Relaxed surfaces of Re2Fe8Mn4Si4Bi5 (Cmmm)

Miller indices refer to the conventional cell with roughly a = 14.5 Å, b = 4.7 Å, c = 11.2 Å. A slab's termination, or an adsorbate's site, needn't be the most stable one. Unless it was free, the lattice is the bulk crystal's, which may come from another functional.

A (111) slab (15 Bi, 24 Fe, 12 Mn, 6 Re and 12 Si atoms, net moment 108.6 μB), relaxed in r2SCAN:
69
Lattice="7.4962 0 0 1.4538 12.1699 0 0 0 26.8767" pbc="T T F"
Bi 2.603 1.04 7.304
Bi 5.058 8.37 7.708
Si 6.119 4.228 7.762
Fe 0.967 3.209 8.029
Bi 2.275 5.573 8.113
Mn 7.169 6.432 8.08
Fe 3.688 3.279 8.332
Si 6.86 12.07 8.427
Fe 0.451 0.049 8.603
Re 6.399 2.064 8.852
Fe 4.537 11.034 8.893
Mn 7.117 9.667 9.082
Mn 4.73 6.009 9.335
Bi 2.222 9.672 9.923
Fe 1.435 1.774 10.046
Fe 7.401 4.345 9.951
Re 4.076 1.385 10.096
Si 5.087 3.724 10.087
Mn 4.815 9.008 10.623
Si 6.031 11.206 10.605
Fe 8.227 12.069 10.654
Bi 7.164 7.11 10.841
Fe 3.701 11.682 11.255
Fe 6.597 2.233 11.416
Bi 3.286 6.628 11.851
Fe 7.454 9.815 11.936
Si 4.316 2.806 12.095
Mn 5.63 4.874 12.178
Fe 2.27 1.686 12.361
Re 4.846 0.396 12.634
Bi 0.812 3.995 12.613
Si 5.215 10.305 12.648
Fe 2.998 9.41 12.871
Mn 5.622 7.898 13.103
Bi 0 0 13.438
Mn 3.328 4.272 13.774
Fe 5.952 2.76 14.005
Si 3.735 1.865 14.228
Re 4.104 11.774 14.243
Bi 8.138 8.175 14.264
Fe 6.68 10.484 14.516
Mn 3.32 7.296 14.699
Si 4.634 9.364 14.782
Fe 1.496 2.355 14.941
Bi 5.665 5.542 15.025
Fe 2.353 9.937 15.461
Fe 5.249 0.488 15.622
Bi 1.786 5.06 16.036
Fe 0.723 0.101 16.223
Si 2.919 0.964 16.272
Mn 4.135 3.162 16.254
Si 3.864 8.446 16.79
Fe 7.515 10.396 16.83
Re 4.874 10.785 16.781
Fe 1.549 7.824 16.926
Bi 6.728 2.497 16.954
Mn 4.22 6.16 17.542
Mn 1.833 2.503 17.795
Fe 4.413 1.136 17.984
Re 2.551 10.105 18.025
Fe 8.499 12.121 18.274
Si 2.09 0.1 18.45
Fe 5.262 8.891 18.545
Mn 1.781 5.738 18.797
Bi 6.675 6.597 18.764
Fe 7.983 8.961 18.848
Si 2.832 7.942 19.114
Bi 3.893 3.8 19.168
Bi 6.347 11.13 19.572

A (111) slab (25 Bi, 40 Fe, 20 Mn, 10 Re and 20 Si atoms, net moment 179.5 μB), relaxed in r2SCAN:
115
Lattice="7.4962 0 0 1.4538 12.1699 0 0 0 35.1391" pbc="T T F"
Bi 2.598 1.022 7.298
Si 6.118 4.219 7.744
Bi 5.016 8.369 7.72
Fe 0.961 3.193 8.008
Mn 7.15 6.444 8.077
Bi 2.251 5.564 8.17
Fe 3.675 3.262 8.32
Si 6.874 12.038 8.441
Fe 0.461 0.03 8.628
Re 6.397 2.048 8.829
Fe 4.524 11.025 8.9
Mn 7.085 9.633 9.102
Mn 4.728 6.003 9.331
Fe 7.397 4.352 9.932
Bi 2.2 9.642 9.932
Fe 1.425 1.78 10.038
Re 4.083 1.372 10.094
Si 5.094 3.715 10.053
Si 6.017 11.206 10.616
Mn 4.799 9.013 10.664
Fe 8.232 12.043 10.683
Bi 7.127 7.122 10.855
Fe 3.657 11.684 11.228
Fe 6.599 2.22 11.39
Bi 3.327 6.631 11.856
Fe 7.414 9.822 12
Si 4.313 2.819 12.06
Mn 5.632 4.861 12.112
Fe 2.268 1.682 12.338
Bi 0.811 3.987 12.59
Re 4.846 0.39 12.67
Si 5.176 10.366 12.666
Fe 2.989 9.414 12.813
Mn 5.619 7.996 13.211
Bi 8.906 12.101 13.492
Mn 3.326 4.322 13.722
Fe 5.969 2.728 13.93
Si 3.722 1.931 14.187
Bi 8.224 8.031 14.177
Re 4.025 11.861 14.263
Fe 6.73 10.376 14.577
Si 4.452 9.506 14.738
Mn 3.327 7.327 14.785
Bi 5.71 5.501 14.936
Fe 1.497 2.359 14.957
Fe 5.269 0.542 15.502
Fe 2.178 10.018 15.496
Bi 1.82 5.059 16.069
Fe 5.958 8.202 16.077
Mn 4.179 3.23 16.202
Si 3.016 1.068 16.251
Fe 0.751 0.175 16.448
Bi 6.764 2.507 16.81
Si 3.734 8.687 16.809
Re 4.908 10.859 16.781
Fe 1.52 7.827 17.031
Mn 4.186 6.334 17.353
Bi 7.496 10.553 17.57
Mn 1.856 2.601 17.786
Fe 4.522 1.109 18.108
Si 2.309 0.248 18.33
Bi 6.774 6.428 18.329
Re 2.588 10.246 18.358
Fe 5.292 8.76 18.691
Mn 1.864 5.705 18.937
Si 3.026 7.867 18.888
Fe 7.581 0.733 19.062
Bi 4.223 3.876 19.07
Fe 8.27 8.393 19.637
Fe 5.318 11.087 19.643
Bi 7.828 3.434 20.203
Fe 4.546 6.576 20.183
Mn 2.715 1.608 20.354
Si 3.044 11.599 20.401
Fe 8.263 10.729 20.562
Re 3.471 9.244 20.876
Bi 5.315 0.904 20.962
Si 2.321 7.004 20.952
Fe 7.57 6.207 21.209
Mn 2.716 4.613 21.417
Bi 6.086 9.004 21.647
Mn 0.423 0.94 21.928
Fe 4.507 11.691 22.326
Bi 5.231 4.948 22.549
Re 1.197 8.545 22.469
Si 2.32 10.739 22.473
Fe 3.774 7.253 22.801
Mn 7.906 4.074 23.027
Si 1.729 6.116 23.08
Fe 7.579 11.283 23.139
Bi 2.715 2.304 23.283
Fe 6.939 6.716 23.75
Fe 3.839 9.421 23.911
Bi 6.412 1.813 24.284
Fe 6.76 9.062 24.456
Si 1.48 9.899 24.523
Mn 2.697 12.093 24.475
Re 1.959 7.563 25.045
Si 0.949 5.22 25.086
Fe 4.618 7.155 25.101
Fe 6.142 4.584 25.207
Bi 5.297 11.464 25.207
Mn 1.314 2.932 25.808
Mn 7.908 11.472 26.037
Fe 2.972 10.08 26.239
Re 7.142 6.887 26.31
Fe 5.582 8.905 26.511
Si 8.118 9.067 26.698
Fe 2.367 5.673 26.819
Bi 3.792 3.371 26.969
Mn 6.388 2.492 27.062
Fe 5.081 5.743 27.131
Bi 1.027 0.567 27.419
Si 7.421 4.716 27.395
Bi 3.444 7.914 27.841

A (100) slab (20 Bi, 32 Fe, 16 Mn, 8 Re and 16 Si atoms, net moment 141.9 μB), relaxed in r2SCAN:
92
Lattice="4.6686 0 0 0 22.6648 0 0 0 28.767" pbc="T T F"
Bi 2.334 8.404 7.03
Bi 2.334 14.261 7.03
Bi 0 0 7.554
Fe 0 8.68 8.809
Fe 0 13.984 8.809
Bi 0 5.486 8.856
Bi 0 17.178 8.856
Fe 2.334 10.141 8.962
Fe 2.334 12.523 8.962
Fe 2.334 1.231 9.111
Fe 0 2.588 9.089
Fe 0 20.077 9.089
Fe 2.334 21.434 9.111
Mn 2.334 7.312 9.653
Mn 2.334 15.353 9.653
Mn 2.334 3.893 9.81
Mn 2.334 18.772 9.81
Re 0 11.332 9.944
Re 0 0 10.343
Si 1.157 9.261 10.818
Si 3.512 9.261 10.818
Si 1.157 13.404 10.818
Si 3.512 13.404 10.818
Si 1.174 2.041 11.073
Si 3.495 2.041 11.073
Si 1.174 20.624 11.073
Si 3.495 20.624 11.073
Mn 0 7.197 11.442
Mn 0 15.468 11.442
Re 2.334 11.332 11.512
Mn 0 4.085 11.647
Mn 0 18.58 11.647
Re 2.334 0 11.857
Bi 2.334 5.657 12.239
Bi 2.334 17.008 12.239
Fe 2.334 8.567 12.773
Fe 0 10.064 12.821
Fe 0 12.601 12.821
Fe 2.334 14.098 12.773
Fe 2.334 2.754 13.015
Fe 2.334 19.911 13.015
Fe 0 1.271 13.102
Fe 0 21.393 13.102
Bi 2.334 11.332 14.222
Bi 0 7.614 14.284
Bi 0 15.05 14.284
Bi 2.334 0 14.545
Bi 0 3.718 14.483
Bi 0 18.947 14.483
Fe 0 10.061 15.665
Fe 0 12.604 15.665
Fe 2.334 8.579 15.752
Fe 2.334 14.086 15.752
Fe 0 1.269 15.946
Fe 0 21.396 15.946
Fe 2.334 2.766 15.994
Fe 2.334 19.899 15.994
Bi 2.334 5.676 16.529
Bi 2.334 16.989 16.529
Re 2.334 11.332 16.91
Mn 0 7.248 17.12
Mn 0 15.417 17.12
Re 2.334 0 17.255
Mn 0 4.135 17.325
Mn 0 18.529 17.325
Si 1.174 9.292 17.694
Si 3.495 9.292 17.694
Si 1.174 13.373 17.694
Si 3.495 13.373 17.694
Si 1.157 2.072 17.949
Si 3.512 2.072 17.949
Si 1.157 20.593 17.949
Si 3.512 20.593 17.949
Re 0 11.332 18.424
Re 0 0 18.823
Mn 2.334 7.439 18.957
Mn 2.334 15.226 18.957
Mn 2.334 4.02 19.114
Mn 2.334 18.644 19.114
Fe 0 8.745 19.678
Fe 2.334 10.102 19.656
Fe 2.334 12.563 19.656
Fe 0 13.92 19.678
Fe 2.334 1.191 19.805
Fe 2.334 21.474 19.805
Bi 0 5.846 19.911
Bi 0 16.819 19.911
Fe 0 2.652 19.958
Fe 0 20.013 19.958
Bi 0 11.332 21.213
Bi 2.334 2.929 21.737
Bi 2.334 19.736 21.737

A (001) slab (5 Bi, 8 Fe, 4 Mn, 2 Re and 4 Si atoms, net moment 35.9 μB), relaxed in r2SCAN:
23
Lattice="4.6686 0 0 2.3343 7.1235 0 0 0 25.8524" pbc="T T F"
Bi 4.669 2.495 7.283
Mn 2.334 2.83 8.893
Bi 2.334 0.062 9.097
Mn 4.669 4.528 9.068
Fe 4.669 1.638 10.143
Fe 2.334 5.622 10.26
Si 3.493 3.603 10.944
Si 5.844 3.603 10.944
Fe 2.334 1.495 11.599
Fe 4.669 5.646 11.676
Bi 0 0 12.926
Re 4.669 2.721 12.892
Re 2.334 4.403 12.96
Fe 2.334 1.477 14.177
Fe 4.669 5.628 14.253
Si 1.159 3.521 14.908
Si 3.51 3.521 14.908
Fe 4.669 1.502 15.592
Fe 2.334 5.486 15.709
Mn 2.334 2.596 16.785
Bi 4.669 7.061 16.756
Mn 4.669 4.293 16.96
Bi 2.334 4.629 18.569
